Relaxed surfaces of NiFe2O4 (P4122)

Miller indices refer to the conventional cell with roughly a = 5.9 Å, c = 8.3 Å. A slab's termination, or an adsorbate's site, needn't be the most stable one. Unless it was free, the lattice is the bulk crystal's, which may come from another functional.

A (001) slab with O2H added as an adsorbate (Fe16HNi8O34, net moment 15 μB), relaxed in r2SCAN+U with the first 15 atoms held:
59
Lattice="8.3565 0 0 0 8.3565 0 0 0 22.497" pbc="T T F"
Fe 5.605 0.671 6.735
O 3.303 0.874 6.747
O 7.385 1.137 6.79
O 5.373 2.937 6.773
O 7.241 5.072 6.801
Ni 1.108 0.98 6.919
Ni 5.266 5.156 6.903
O 3.345 5.357 6.926
O 5.158 7.247 6.895
O 1.161 7.374 6.852
O 0.916 2.944 6.976
Fe 7.352 3.192 6.965
Fe 3.052 7.202 6.977
Fe 3.96 2.271 7.828
Fe 8.34 6.252 7.773
O 5.261 0.96 8.765
Ni 7.359 1.017 8.921
Fe 1.067 3.146 8.882
O 5.226 5.25 8.95
O 3.233 7.286 8.941
O 7.242 7.322 8.936
O 1.036 1.131 8.955
O 7.399 3.085 8.951
O 1.035 5.169 9.007
Ni 3.144 5.239 8.954
Fe 5.27 7.209 9.005
O 3.013 3.23 9.068
Fe 2.115 0.018 9.984
Fe 6.304 4.182 10.041
O 7.187 0.94 10.927
O 3.228 1.107 11.05
O 3.062 5.213 11.045
Fe 1.077 5.329 10.992
O 1.022 7.294 11.04
Ni 7.315 7.283 11.034
O 5.223 7.378 10.987
Fe 5.247 1.046 11.123
O 5.215 3.053 11.05
Ni 3.174 3.171 11.075
O 7.413 5.244 11.144
O 1.1 3.218 11.196
Fe 8.212 1.924 12.089
Fe 4.153 6.283 12.2
Fe 3.159 0.997 13.024
O 5.08 1.259 13.033
O 1.047 5.345 13.047
Ni 5.233 3.209 13.076
O 5.324 5.148 13.098
O 7.516 7.153 13.051
Ni 1.103 7.397 13.06
O 1.174 1.132 13.169
O 3.138 3.033 13.223
O 7.615 3.322 13.24
Fe 7.23 5.342 13.185
O 3.072 7.47 13.185
Fe 1.368 3.571 13.319
O 7.175 5.381 15.127
O 0.064 5.476 15.725
H 0.037 6.359 16.13

A (001) slab with O2H added as an adsorbate (Fe16HNi8O34, net moment 15 μB), relaxed in r2SCAN+U with the first 15 atoms held:
59
Lattice="8.3565 0 0 0 8.3565 0 0 0 22.497" pbc="T T F"
Fe 5.605 0.671 6.735
O 3.303 0.874 6.747
O 7.385 1.137 6.79
O 5.373 2.937 6.773
O 7.241 5.072 6.801
Ni 1.108 0.98 6.919
Ni 5.266 5.156 6.903
O 3.345 5.357 6.926
O 5.158 7.247 6.895
O 1.161 7.374 6.852
O 0.916 2.944 6.976
Fe 7.352 3.192 6.965
Fe 3.052 7.202 6.977
Fe 3.96 2.271 7.828
Fe 8.34 6.252 7.773
O 5.264 0.963 8.777
Ni 7.37 1.021 8.933
Fe 1.065 3.137 8.892
O 7.396 3.083 8.942
O 5.211 5.247 8.945
O 3.233 7.278 8.942
O 7.244 7.331 8.93
O 1.044 1.122 8.951
O 1.036 5.169 9.007
Ni 3.135 5.237 8.956
Fe 5.276 7.204 8.994
O 3.014 3.232 9.067
Fe 2.106 0.004 9.989
Fe 6.29 4.167 10.02
O 7.226 0.988 10.952
O 3.238 1.09 11.036
Fe 1.05 5.301 10.992
O 1.032 7.264 11.046
Ni 7.323 7.309 11.036
O 5.226 7.372 10.975
Fe 5.279 1.052 11.088
Ni 3.173 3.149 11.071
O 5.198 3.059 11.052
O 3.045 5.199 11.083
O 7.378 5.259 11.09
O 1.089 3.23 11.169
Fe 8.247 2.005 12.148
Fe 4.142 6.302 12.166
Fe 3.181 0.978 13.013
O 5.09 1.176 13.005
O 7.491 7.19 13.036
Ni 5.298 3.152 13.082
Fe 7.267 5.33 13.126
O 0.906 5.355 13.114
Ni 1.061 7.391 13.079
O 1.205 1.062 13.159
O 3.257 2.932 13.229
O 7.342 3.309 13.182
O 5.28 5.178 13.216
O 3.045 7.452 13.177
Fe 1.524 3.608 13.368
H 5.321 5.481 14.592
O 7.034 5.427 15.28
O 5.762 5.604 15.567

A (001) slab with O2H added as an adsorbate (Fe16HNi8O34, net moment 15 μB), relaxed in r2SCAN+U with the first 15 atoms held:
59
Lattice="8.3565 0 0 0 8.3565 0 0 0 22.497" pbc="T T F"
Fe 5.605 0.671 6.735
O 3.303 0.874 6.747
O 7.385 1.137 6.79
O 5.373 2.937 6.773
O 7.241 5.072 6.801
Ni 1.108 0.98 6.919
Ni 5.266 5.156 6.903
O 3.345 5.357 6.926
O 5.158 7.247 6.895
O 1.161 7.374 6.852
O 0.916 2.944 6.976
Fe 7.352 3.192 6.965
Fe 3.052 7.202 6.977
Fe 3.96 2.271 7.828
Fe 8.34 6.252 7.773
O 5.258 0.964 8.771
Ni 7.365 1.015 8.916
Fe 1.066 3.14 8.883
O 7.404 3.083 8.945
O 5.218 5.248 8.945
O 3.232 7.284 8.942
O 7.242 7.324 8.927
O 1.041 1.127 8.954
O 1.036 5.167 9.017
Ni 3.139 5.239 8.958
Fe 5.276 7.204 9.002
O 3.011 3.229 9.071
Fe 2.114 0.015 9.991
Fe 6.31 4.182 10.026
O 7.189 0.951 10.91
O 5.214 3.074 11.046
Fe 1.064 5.323 11.001
Ni 7.321 7.295 11.045
O 5.218 7.374 10.982
O 3.228 1.107 11.055
Fe 5.249 1.054 11.092
Ni 3.185 3.172 11.077
O 3.054 5.213 11.068
O 7.4 5.255 11.116
O 1.044 7.285 11.061
O 1.089 3.222 11.236
Fe 8.14 1.888 12.17
Fe 4.141 6.305 12.189
Fe 3.193 1 13.034
O 5.109 1.237 13.004
O 7.536 7.23 13.046
Ni 5.313 3.196 13.073
O 0.991 5.286 13.127
Ni 1.101 7.403 13.099
O 1.212 1.245 13.228
O 3.221 3.046 13.211
O 7.454 3.275 13.214
O 5.301 5.197 13.217
Fe 7.294 5.372 13.162
O 3.077 7.469 13.2
Fe 1.432 3.494 13.263
H 5.32 5.466 14.611
O 7.038 5.385 15.294
O 5.767 5.58 15.585

A (001) slab with O2H added as an adsorbate (Fe16HNi8O34, net moment 13 μB), relaxed in r2SCAN+U with the first 15 atoms held:
59
Lattice="8.3565 0 0 0 8.3565 0 0 0 22.497" pbc="T T F"
Fe 5.605 0.671 6.735
O 3.303 0.874 6.747
O 7.385 1.137 6.79
O 5.373 2.937 6.773
O 7.241 5.072 6.801
Ni 1.108 0.98 6.919
Ni 5.266 5.156 6.903
O 3.345 5.357 6.926
O 5.158 7.247 6.895
O 1.161 7.374 6.852
O 0.916 2.944 6.976
Fe 7.352 3.192 6.965
Fe 3.052 7.202 6.977
Fe 3.96 2.271 7.828
Fe 8.34 6.252 7.773
O 5.258 0.958 8.766
Ni 7.353 1.013 8.92
Fe 1.075 3.142 8.888
O 3.237 7.282 8.943
O 7.238 7.32 8.935
O 1.035 1.116 8.954
O 7.387 3.086 8.952
O 1.05 5.18 8.992
Ni 3.157 5.239 8.959
O 5.226 5.256 8.953
Fe 5.271 7.218 9.007
O 3.031 3.235 9.073
Fe 2.116 0.008 9.985
Fe 6.285 4.173 10.046
O 7.174 0.93 10.932
O 1.099 3.218 11.034
Fe 1.106 5.301 10.961
O 1.019 7.283 11.042
Ni 7.309 7.268 11.038
O 5.22 7.388 11.001
O 3.21 1.111 11.066
O 5.192 3.056 11.065
Ni 3.152 3.183 11.101
O 3.089 5.226 11.084
O 7.407 5.247 11.143
Fe 5.237 1.054 11.153
Fe 8.3 1.973 11.938
Fe 4.215 6.28 12.233
Fe 3.123 1.005 13.035
O 0.962 5.283 12.985
O 5.03 1.286 13.059
Ni 5.274 3.223 13.085
O 7.543 3.291 13.085
O 5.469 5.149 13.126
Fe 7.376 5.258 13.116
O 7.504 7.03 13.06
Ni 1.088 7.38 13.051
O 1.144 1.181 13.175
O 3.064 7.457 13.187
O 3.04 3.07 13.272
Fe 1.263 3.51 13.592
O 7.462 5.07 14.966
O 0.284 4.271 15.346
H 0.777 4.931 15.855

A (001) slab with O2H added as an adsorbate (Fe16HNi8O34, net moment 15 μB), relaxed in r2SCAN+U with the first 15 atoms held:
59
Lattice="8.3565 0 0 0 8.3565 0 0 0 22.497" pbc="T T F"
Fe 5.605 0.671 6.735
O 3.303 0.874 6.747
O 7.385 1.137 6.79
O 5.373 2.937 6.773
O 7.241 5.072 6.801
Ni 1.108 0.98 6.919
Ni 5.266 5.156 6.903
O 3.345 5.357 6.926
O 5.158 7.247 6.895
O 1.161 7.374 6.852
O 0.916 2.944 6.976
Fe 7.352 3.192 6.965
Fe 3.052 7.202 6.977
Fe 3.96 2.271 7.828
Fe 8.34 6.252 7.773
O 5.262 0.953 8.753
Ni 7.349 1.027 8.925
O 1.028 1.122 8.944
Fe 1.068 3.149 8.894
O 7.376 3.085 8.948
O 5.22 5.264 8.944
O 3.231 7.291 8.939
O 1.046 5.18 8.975
Ni 3.145 5.238 8.951
Fe 5.237 7.227 9.016
O 7.237 7.321 9.018
O 3.027 3.232 9.067
Fe 2.119 0.032 9.976
Fe 6.286 4.192 10.035
O 7.191 0.882 10.94
O 1.07 3.215 11.025
O 3.079 5.223 11.04
Fe 1.088 5.29 10.978
O 1.014 7.281 10.983
Ni 7.332 7.27 10.989
O 5.223 7.387 10.999
O 3.224 1.117 11.059
O 5.21 3.061 11.071
Ni 3.142 3.182 11.092
O 7.402 5.323 11.07
Fe 5.246 1.055 11.192
Fe 8.285 1.97 11.999
Fe 4.152 6.288 12.219
O 7.463 7.214 12.834
Fe 3.098 1.02 13.036
O 1.035 5.355 12.964
Ni 1.068 7.405 13.003
O 1.14 1.117 13.139
O 5.019 1.298 13.076
Ni 5.2 3.239 13.093
O 7.586 3.306 13.128
O 5.331 5.177 13.164
Fe 7.242 5.319 13.237
O 3.046 7.476 13.172
O 3.024 3.069 13.252
Fe 1.278 3.635 13.593
O 7.721 5.202 15.164
O 0.472 4.281 15.409
H 1.038 4.831 15.971

A (001) slab with O2H added as an adsorbate (Fe16HNi8O34, net moment 15 μB), relaxed in r2SCAN+U with the first 15 atoms held:
59
Lattice="8.3565 0 0 0 8.3565 0 0 0 22.497" pbc="T T F"
Fe 5.605 0.671 6.735
O 3.303 0.874 6.747
O 7.385 1.137 6.79
O 5.373 2.937 6.773
O 7.241 5.072 6.801
Ni 1.108 0.98 6.919
Ni 5.266 5.156 6.903
O 3.345 5.357 6.926
O 5.158 7.247 6.895
O 1.161 7.374 6.852
O 0.916 2.944 6.976
Fe 7.352 3.192 6.965
Fe 3.052 7.202 6.977
Fe 3.96 2.271 7.828
Fe 8.34 6.252 7.773
O 5.26 0.962 8.778
Ni 7.353 1.024 8.939
O 1.033 1.11 8.947
Fe 1.062 3.137 8.888
O 7.372 3.088 8.946
Ni 3.15 5.237 8.95
O 3.246 7.282 8.943
O 7.24 7.329 8.947
O 1.043 5.175 8.987
O 5.228 5.258 8.962
Fe 5.277 7.22 9.012
O 3.025 3.233 9.062
Fe 2.119 0.009 9.972
Fe 6.289 4.174 10.056
O 7.193 0.989 10.973
O 1.082 3.193 11.006
O 3.069 5.199 11.044
Fe 1.05 5.267 10.962
O 1.031 7.259 11.001
Ni 7.324 7.288 11.043
O 5.225 7.398 11.023
O 3.218 1.109 11.06
O 5.173 3.077 11.107
Ni 3.117 3.167 11.069
Fe 5.258 1.069 11.175
O 7.396 5.23 11.152
Fe 0.003 1.966 12.036
Fe 4.149 6.266 12.18
Fe 3.092 0.999 13.024
O 1.098 5.45 12.982
O 7.611 7.208 13.027
Ni 1.094 7.342 13.014
O 1.139 0.887 13.108
O 4.985 1.307 13.089
Ni 5.029 3.249 13.11
O 5.315 5.166 13.186
O 3.003 7.439 13.156
O 2.935 3.021 13.308
O 7.829 3.319 13.265
Fe 7.233 5.326 13.267
Fe 1.296 3.785 13.755
O 7.722 5.261 15.22
O 0.514 4.406 15.546
H 1.019 5.006 16.112

A (001) slab with O2H added as an adsorbate (Fe16HNi8O34, net moment 15 μB), relaxed in r2SCAN+U with the first 15 atoms held:
59
Lattice="8.3565 0 0 0 8.3565 0 0 0 22.497" pbc="T T F"
Fe 5.605 0.671 6.735
O 3.303 0.874 6.747
O 7.385 1.137 6.79
O 5.373 2.937 6.773
O 7.241 5.072 6.801
Ni 1.108 0.98 6.919
Ni 5.266 5.156 6.903
O 3.345 5.357 6.926
O 5.158 7.247 6.895
O 1.161 7.374 6.852
O 0.916 2.944 6.976
Fe 7.352 3.192 6.965
Fe 3.052 7.202 6.977
Fe 3.96 2.271 7.828
Fe 8.34 6.252 7.773
O 5.257 0.961 8.776
Ni 7.356 1.014 8.924
Fe 1.071 3.144 8.888
O 7.388 3.079 8.946
O 5.222 5.256 8.949
O 3.234 7.286 8.943
O 7.239 7.325 8.94
O 1.035 1.117 8.951
O 1.053 5.178 8.99
Ni 3.15 5.24 8.956
Fe 5.269 7.212 9.005
O 3.027 3.234 9.07
Fe 2.107 0.006 9.985
Fe 6.295 4.179 10.034
O 7.18 0.94 10.942
Fe 1.072 5.298 10.973
O 1.009 7.284 11.045
Ni 7.307 7.268 11.036
O 5.221 7.385 11
O 3.212 1.111 11.053
Fe 5.239 1.061 11.126
O 5.193 3.066 11.067
O 1.089 3.212 11.053
Ni 3.149 3.183 11.089
O 3.08 5.224 11.067
O 7.415 5.24 11.096
Fe 8.282 1.985 11.979
Fe 4.177 6.288 12.212
Fe 3.126 1.012 13.021
O 5.03 1.279 13.043
O 1.008 5.301 12.989
Ni 5.242 3.219 13.08
O 5.408 5.167 13.147
O 7.487 7.084 13.067
Ni 1.08 7.388 13.055
O 1.152 1.15 13.16
O 7.547 3.309 13.15
Fe 7.301 5.285 13.222
O 3.052 7.472 13.178
O 3.069 3.05 13.259
Fe 1.3 3.559 13.587
O 7.753 5.113 15.17
O 0.482 4.166 15.406
H 1.052 4.696 15.981
